Relaxed crystal structures

NaBiTc2O6 (R3), relaxed in r2SCAN+rVV10:
{"group": "R3", "cell": {"a": 5.532, "c": 13.434}, "sites": [["Bi", "3a", 0, 0, 0], ["Na", "3a", 0, 0, 0.4867], ["Tc", "3a", 0, 0, 0.2283], ["Tc", "3a", 0, 0, 0.7269], ["O", "9b", 0.4231, 0.0013, 0.9756], ["O", "9b", 0.9844, 0.5701, 0.4688]]}

KBiTc2O6 (R3), relaxed in r2SCAN+rVV10:
{"group": "R3", "cell": {"a": 5.593, "c": 13.756}, "sites": [["Bi", "3a", 0, 0, 0], ["K", "3a", 0, 0, 0.4733], ["Tc", "3a", 0, 0, 0.2227], ["Tc", "3a", 0, 0, 0.7169], ["O", "9b", 0.4389, -0.002, 0.969], ["O", "9b", 0.9817, 0.5283, 0.4591]]}

LaBiFe2O6 (R3), relaxed in r2SCAN+rVV10:
{"group": "R3", "cell": {"a": 5.563, "c": 13.533}, "sites": [["Bi", "3a", 0, 0, 0], ["La", "3a", 0, 0, 0.4821], ["Fe", "3a", 0, 0, 0.2295], ["Fe", "3a", 0, 0, 0.7236], ["O", "9b", 0.4315, 0.0051, 0.9676], ["O", "9b", 0.9822, 0.5586, 0.4614]]}

BiFeO3 (R3c), relaxed in HSE06+D3:
{"group": "R3c", "cell": {"a": 5.533, "c": 13.712}, "sites": [["Bi", "6a", 0, 0, 0], ["Fe", "6a", 0, 0, 0.222], ["O", "18b", 0.4424, 0.0186, 0.953]]}

KBiTc2O6 (R3), relaxed in HSE06+D3:
{"group": "R3", "cell": {"a": 5.55, "c": 13.671}, "sites": [["Bi", "3a", 0, 0, 0], ["K", "3a", 0, 0, 0.4728], ["Tc", "3a", 0, 0, 0.222], ["Tc", "3a", 0, 0, 0.716], ["O", "9b", 0.4406, -0.0021, 0.9685], ["O", "9b", 0.9815, 0.5273, 0.4583]]}

BiFeO3 (P4mm), relaxed in r2SCAN+rVV10:
{"group": "P4mm", "cell": {"a": 3.704, "c": 4.728}, "sites": [["Bi", "1a", 0, 0, 0], ["Fe", "1b", 0.5, 0.5, 0.5669], ["O", "1b", 0.5, 0.5, 0.1808], ["O", "2c", 0.5, 0, 0.7116]]}

KBiFe2O5 (P4/mmm), relaxed in r2SCAN+rVV10:
{"group": "P4/mmm", "cell": {"a": 3.862, "c": 7.69}, "sites": [["K", "1a", 0, 0, 0], ["Bi", "1b", 0, 0, 0.5], ["Fe", "2h", 0.5, 0.5, 0.2385], ["O", "1c", 0.5, 0.5, 0], ["O", "4i", 0, 0.5, 0.3045]]}

CsBiFe2O5 (P4/mmm), relaxed in r2SCAN+rVV10:
{"group": "P4/mmm", "cell": {"a": 3.954, "c": 7.73}, "sites": [["Cs", "1a", 0, 0, 0], ["Bi", "1b", 0, 0, 0.5], ["Fe", "2h", 0.5, 0.5, 0.2416], ["O", "1c", 0.5, 0.5, 0], ["O", "4i", 0, 0.5, 0.3093]]}

NaBiFe2O5 (P4/mmm), relaxed in r2SCAN+rVV10:
{"group": "P4/mmm", "cell": {"a": 3.814, "c": 7.73}, "sites": [["Na", "1a", 0, 0, 0], ["Bi", "1b", 0, 0, 0.5], ["Fe", "2h", 0.5, 0.5, 0.2368], ["O", "1c", 0.5, 0.5, 0], ["O", "4i", 0, 0.5, 0.3039]]}

TlBiFe2O5 (P4/mmm), relaxed in r2SCAN+rVV10:
{"group": "P4/mmm", "cell": {"a": 3.883, "c": 7.77}, "sites": [["Tl", "1a", 0, 0, 0], ["Bi", "1b", 0, 0, 0.5], ["Fe", "2h", 0.5, 0.5, 0.2393], ["O", "1c", 0.5, 0.5, 0], ["O", "4i", 0, 0.5, 0.3082]]}

AcBiFe2O6 (R3), relaxed in r2SCAN+rVV10:
{"group": "R3", "cell": {"a": 5.6, "c": 13.719}, "sites": [["Bi", "3a", 0, 0, 0], ["Ac", "3a", 0, 0, 0.4763], ["Fe", "3a", 0, 0, 0.2269], ["Fe", "3a", 0, 0, 0.719], ["O", "9b", 0.4366, 0.0023, 0.9652], ["O", "9b", 0.9823, 0.5383, 0.4575]]}

AgBiFe2O5 (P4/mmm), relaxed in r2SCAN+rVV10:
{"group": "P4/mmm", "cell": {"a": 3.796, "c": 7.814}, "sites": [["Ag", "1a", 0, 0, 0], ["Bi", "1b", 0, 0, 0.5], ["Fe", "2h", 0.5, 0.5, 0.2362], ["O", "1c", 0.5, 0.5, 0], ["O", "4i", 0, 0.5, 0.3066]]}

Bi2FeCrO6 (R3), relaxed in r2SCAN+rVV10:
{"group": "R3", "cell": {"a": 5.53, "c": 13.617}, "sites": [["Bi", "3a", 0, 0, 0], ["Bi", "3a", 0, 0, 0.4962], ["Fe", "3a", 0, 0, 0.2257], ["Cr", "3a", 0, 0, 0.7188], ["O", "9b", 0.4428, 0.02, 0.9586], ["O", "9b", 0.9859, 0.5636, 0.4561]]}

AcBiFe2O6 (Pmc21), relaxed in r2SCAN+rVV10:
{"group": "Pmc2_1", "cell": {"a": 7.811, "b": 5.663, "c": 5.662}, "sites": [["Bi", "2a", 0, 0.733, 0.055], ["Ac", "2b", 0.5, 0.7514, 0.9902], ["Fe", "4c", 0.25, 0.7599, 0.4879], ["O", "2a", 0, 0.8067, 0.4338], ["O", "2b", 0.5, 0.692, 0.4674], ["O", "4c", 0.2178, 0.5236, 0.1902], ["O", "4c", 0.2857, -0.0088, 0.7307]]}

AcBiFe2O6 (Cm), relaxed in r2SCAN+rVV10:
{"group": "Im", "cell": {"a": 5.634, "b": 7.781, "c": 5.728, "beta": 89.68}, "sites": [["Bi", "2a", 0.74, 0, 0.055], ["Ac", "2a", 0.2324, 0, 0.4802], ["Fe", "4b", 0.7304, 0.2585, 0.4726], ["O", "2a", 0.7597, 0, 0.4469], ["O", "2a", 0.187, 0, 0.9134], ["O", "4b", 0.4823, 0.2084, 0.1963], ["O", "4b", 0.4648, 0.2586, 0.6917]]}
